Relaxed surfaces of Zr3Li2N4 (P63/mmc)

Miller indices refer to the conventional cell with roughly a = 3.2 Å, c = 21.9 Å. A slab's termination, or an adsorbate's site, needn't be the most stable one. Unless it was free, the lattice is the bulk crystal's, which may come from another functional.

A (0001) slab (4 Li, 8 N and 6 Zr atoms), relaxed in r2SCAN:
18
Lattice="3.2459 0 0 -1.6229 2.811 0 0 0 35.3421" pbc="T T F"
Li 1.623 0.937 7.446
N 0 1.874 8.382
Zr 0 0 9.577
N 1.623 0.937 10.851
Zr 0 1.874 12.269
N 1.623 0.937 13.686
Zr 0 0 14.938
N 0 1.874 16.167
Li 1.623 0.937 17.032
Li 0 1.874 18.31
N 1.623 0.937 19.176
Zr 0 0 20.405
N 0 1.874 21.656
Zr 1.623 0.937 23.073
N 0 1.874 24.491
Zr 0 0 25.766
N 1.623 0.937 26.96
Li 0 1.874 27.896
